Relaxed structures: CuGa2 with Ag on 1 of 7 Cu sites and Pb on 3 of 14 Ga sites

The cell and atoms relaxed within their starting symmetry. The learned potential PET-MAD chose the sites of any additives.

The crystal (AgCu6Ga11Pb3), relaxed in r2SCAN:
21
Lattice="6.3295 0.0102 -0.3072 1.2736 7.075 -0.3515 2.1938 1.8731 8.3761" pbc="T T T"
Ag 7.395 6.777 -0.241
Pb 3.922 1.634 0.307
Ga 6.635 4.479 0.644
Cu 4.884 6.227 1.341
Ga 4.227 3.945 1.936
Ga 1.737 0.764 2.132
Cu 2.361 5.537 2.43
Ga 6.861 7.264 2.489
Ga 1.782 3.144 2.87
Cu 6.301 4.908 3.163
Ga 5.472 2.507 3.734
Ga 4.305 6.481 3.849
Cu 3.503 4.155 4.574
Ga 8.059 5.924 4.741
Cu 7.413 3.455 5.043
Ga 3.003 1.764 5.106
Ga 5.618 5.102 5.719
Ga 8.333 8.245 5.733
Cu 5.109 2.739 6.158
Pb 5.734 7.49 7.28
Pb 2.918 4.125 7.509
